Relaxed crystal structures

Hf7ZrO16 (P1), relaxed in r2SCAN+rVV10:
{"group": "P1", "cell": {"a": 7.118, "b": 7.126, "c": 7.256, "alpha": 119.27, "beta": 119.18, "gamma": 90.29}, "sites": [["Hf", "1a", 0, 0, 0], ["Hf", "1a", 0.0172, 0.017, 0.4999], ["Hf", "1a", 0.0327, 0.5324, 0.5654], ["Hf", "1a", 0.0499, 0.5499, 0.0652], ["Hf", "1a", 0.4997, 0.499, 0.0001], ["Hf", "1a", 0.5325, 0.0314, 0.5648], ["Hf", "1a", 0.5503, 0.0492, 0.0647], ["Zr", "1a", 0.5179, 0.5166, 0.5011], ["O", "1a", -0.0028, 0.8605, 0.663], ["O", "1a", 0.1221, 0.3715, 0.7665], ["O", "1a", 0.1781, 0.9281, 0.299], ["O", "1a", 0.1866, 0.5519, 0.3996], ["O", "1a", 0.3197, 0.181, 0.1624], ["O", "1a", 0.3677, 0.7284, 0.8991], ["O", "1a", 0.3873, 0.1368, 0.7983], ["O", "1a", 0.4117, 0.6625, 0.2656], ["O", "1a", 0.4979, 0.3591, 0.6639], ["O", "1a", 0.6229, 0.8732, 0.7675], ["O", "1a", 0.6783, 0.4274, 0.2971], ["O", "1a", 0.6882, 0.0519, 0.4007], ["O", "1a", 0.8191, 0.6834, 0.1628], ["O", "1a", 0.8671, 0.2296, 0.9004], ["O", "1a", 0.8901, 0.6387, 0.7999], ["O", "1a", 0.9126, 0.1622, 0.2669]]}

ZrSnF6 (P2/c), relaxed in r2SCAN+rVV10:
{"group": "P2/c", "cell": {"a": 6.614, "b": 5.128, "c": 7.319, "beta": 120.01}, "sites": [["Zr", "2e", 0, 0.02, 0.25], ["Sn", "2f", 0.5, 0.5294, 0.25], ["F", "4g", 0.1074, 0.1955, 0.0262], ["F", "4g", 0.2351, 0.3075, 0.4157], ["F", "4g", 0.3083, 0.1689, 0.8099]]}

ZrSnF6 (P2/c), relaxed in r2SCAN:
{"group": "P2/c", "cell": {"a": 6.644, "b": 5.309, "c": 7.322, "beta": 120.03}, "sites": [["Zr", "2e", 0, 0.0207, 0.25], ["Sn", "2f", 0.5, 0.5502, 0.25], ["F", "4g", 0.109, 0.1873, 0.027], ["F", "4g", 0.2351, 0.2978, 0.4166], ["F", "4g", 0.306, 0.1676, 0.8097]]}

ThTaN3 (Pnma), relaxed in r2SCAN+rVV10:
{"group": "Pnma", "cell": {"a": 5.723, "b": 8.027, "c": 5.665}, "sites": [["Th", "4c", 0.0399, 0.25, 0.4947], ["Ta", "4a", 0, 0, 0], ["N", "4c", 0.4759, 0.25, 0.5896], ["N", "8d", 0.202, 0.5468, 0.7038]]}

ThTaN3 (Pm-3m), relaxed in r2SCAN+rVV10:
{"group": "Pm-3m", "cell": {"a": 4.036}, "sites": [["Th", "1a", 0, 0, 0], ["Ta", "1b", 0.5, 0.5, 0.5], ["N", "3c", 0, 0.5, 0.5]]}

Hg2InBr (Cmcm), relaxed in r2SCAN+rVV10:
{"group": "Cmcm", "cell": {"a": 4.527, "b": 23.018, "c": 4.341}, "sites": [["Hg", "4c", 0, 0.0574, 0.25], ["Hg", "4c", 0, 0.4416, 0.25], ["In", "4c", 0, 0.8303, 0.25], ["Br", "4c", 0, 0.6996, 0.25]]}

InBr (Cmcm), relaxed in r2SCAN+rVV10:
{"group": "Cmcm", "cell": {"a": 4.514, "b": 12.203, "c": 4.518}, "sites": [["In", "4c", 0, 0.3959, 0.25], ["Br", "4c", 0, 0.1518, 0.25]]}
